Relaxed crystal structures

BaSr4Ni (C2/c), relaxed in r2SCAN:
{"group": "C2/c", "cell": {"a": 19.471, "b": 7.453, "c": 8.307, "beta": 106.62}, "sites": [["Ba", "4e", 0, 0.0851, 0.25], ["Sr", "8f", 0.1066, 0.4113, 0.9493], ["Sr", "8f", 0.2048, 0.072, 0.6624], ["Ni", "4c", 0.25, 0.25, 0]]}

Cs4NiAs2 (R-3m), relaxed in r2SCAN:
{"group": "R-3m", "cell": {"a": 6.17, "c": 28.261}, "sites": [["Ni", "3a", 0, 0, 0], ["As", "6c", 0, 0, 0.0787], ["Cs", "6c", 0, 0, 0.3686], ["Cs", "6c", 0, 0, 0.21]]}

Cs5NiAs2 (P-3m1), relaxed in r2SCAN:
{"group": "P-3m1", "cell": {"a": 6.217, "c": 12.112}, "sites": [["Ni", "1a", 0, 0, 0], ["As", "2c", 0, 0, 0.1843], ["Cs", "2d", "1/3", "2/3", 0.089], ["Cs", "2d", "1/3", "2/3", 0.7319], ["Cs", "1b", 0, 0, 0.5]]}
